Relaxed point defects in WReB4 (P-6m2)

Each is one defect in a periodic cell, named by the atoms that it adds and removes. Nearby atoms may have rearranged, and its site needn't be the most stable one. Unless it was free, the lattice is the bulk crystal's, which may come from another functional.

One interstitial H atom (B12HRe3W3), relaxed in r2SCAN with the lattice free:
19
Lattice="-4.3961 -2.5381 0 4.3961 -2.5381 0 0 0 7.5939" pbc="T T T"
B -2.924 -1.689 1.584
B -0.001 -1.703 1.584
B 2.922 -1.689 1.584
B -0.001 -3.387 2.26
B -1.466 -0.847 2.26
B 1.464 -0.847 2.26
Re -2.932 -1.694 3.792
Re -0.001 -1.693 3.792
Re 2.93 -1.694 3.792
B -0.001 -3.386 5.325
B -1.466 -0.847 5.325
B 1.464 -0.847 5.325
B -2.912 -1.682 5.998
B -0.001 -1.716 5.998
B 2.91 -1.682 5.998
H -0.001 -0.002 7.191
W -0.001 -3.347 7.592
W -1.5 -0.867 7.592
W 1.498 -0.867 7.592
